Relaxed point defects in Sc3Ti13C8 (R-3m)

Each is one defect in a periodic cell, named by the atoms that it adds and removes. Nearby atoms may have rearranged, and its site needn't be the most stable one. Unless it was free, the lattice is the bulk crystal's, which may come from another functional.

O in place of one C atom (C31OSc12Ti52), relaxed in r2SCAN:
96
Lattice="6.1912 -10.7236 0 -12.3825 0 0 0 -28.5962 -10.1571" pbc="T T T"
C -9.284 -33.956 -10.156
O -12.38 -28.595 -10.156
Ti -3.117 -35.611 -8.89
Ti 3.123 -35.611 -8.889
Ti -1.673 -33.109 -8.89
Ti 1.678 -33.108 -8.889
Sc 0.003 -30.405 -8.851
Ti -7.634 -27.789 -8.89
Ti -4.744 -27.789 -8.89
Sc -1.565 -27.689 -8.851
Ti -4.569 -33.104 -8.847
Ti 4.575 -33.104 -8.847
Ti -6.189 -30.299 -8.847
Sc 1.571 -27.689 -8.85
Ti -6.189 -25.02 -8.787
Ti -3.136 -30.407 -8.73
Ti 3.142 -30.407 -8.73
Ti 0.003 -24.97 -8.73
C -6.189 -26.847 -7.708
C -7.771 -24.107 -7.708
C -4.606 -24.107 -7.708
C -7.735 -29.491 -7.617
C -4.642 -29.49 -7.617
C -1.572 -29.504 -7.568
C 1.577 -29.504 -7.567
C 0.003 -26.777 -7.567
C -10.833 -24.124 -7.617
C -1.544 -24.124 -7.617
C -9.287 -21.446 -7.617
C -3.09 -21.446 -7.617
Ti -6.189 -28.644 -6.513
Ti 0.002 -28.595 -6.459
Ti -9.327 -23.208 -6.513
Ti -3.051 -23.208 -6.513
Sc -7.757 -25.926 -6.386
Sc -4.621 -25.926 -6.386
Ti -1.437 -25.831 -6.354
Ti 1.442 -25.831 -6.353
Ti 0.003 -23.319 -6.387
Sc -6.189 -23.209 -6.386
Ti -10.757 -20.509 -6.387
Ti -7.861 -20.5 -6.354
Ti -4.515 -20.5 -6.354
Ti -1.619 -20.509 -6.387
Ti -9.301 -18.005 -6.354
Ti -3.075 -18.006 -6.353
C -9.284 -19.658 -5.078
C -3.093 -19.658 -5.078
C -12.38 -14.297 -5.078
C -6.189 -14.297 -5.078
Ti -3.11 -21.311 -3.801
Ti 3.116 -21.311 -3.802
Ti -4.566 -18.808 -3.769
Ti -1.67 -18.817 -3.802
Ti 1.676 -18.817 -3.802
Ti 4.572 -18.807 -3.769
Sc 0.002 -16.108 -3.769
Ti -6.189 -15.998 -3.769
Ti -7.629 -13.485 -3.801
Ti -4.749 -13.485 -3.802
Sc -1.566 -13.391 -3.769
Sc 1.571 -13.391 -3.769
Ti -6.189 -10.722 -3.696
Ti -3.136 -16.109 -3.642
Ti 3.141 -16.109 -3.642
Ti 0.003 -10.673 -3.642
C -6.189 -12.54 -2.587
C -7.763 -9.813 -2.587
C -4.614 -9.813 -2.588
C -7.735 -15.193 -2.538
C -4.642 -15.193 -2.538
C -10.834 -9.826 -2.538
C -1.544 -9.826 -2.539
C -9.287 -7.148 -2.538
C -3.09 -7.148 -2.539
C -1.58 -15.21 -2.447
C 1.585 -15.21 -2.448
C 0.003 -12.47 -2.448
Ti -6.189 -14.347 -1.426
Ti 0.002 -14.297 -1.368
Ti -9.328 -8.91 -1.426
Ti -3.049 -8.91 -1.425
Sc -7.757 -11.627 -1.304
Sc -4.62 -11.627 -1.305
Ti -1.442 -11.528 -1.266
Ti 1.447 -11.528 -1.266
Ti 0.002 -9.017 -1.309
Sc -6.188 -8.911 -1.305
Ti -10.761 -6.213 -1.309
Ti -7.864 -6.208 -1.266
Ti -4.513 -6.209 -1.266
Ti -1.617 -6.213 -1.309
Ti -9.308 -3.706 -1.266
Ti -3.069 -3.707 -1.266
C -3.093 -5.36 0.001
C -6.189 0.002 0.001
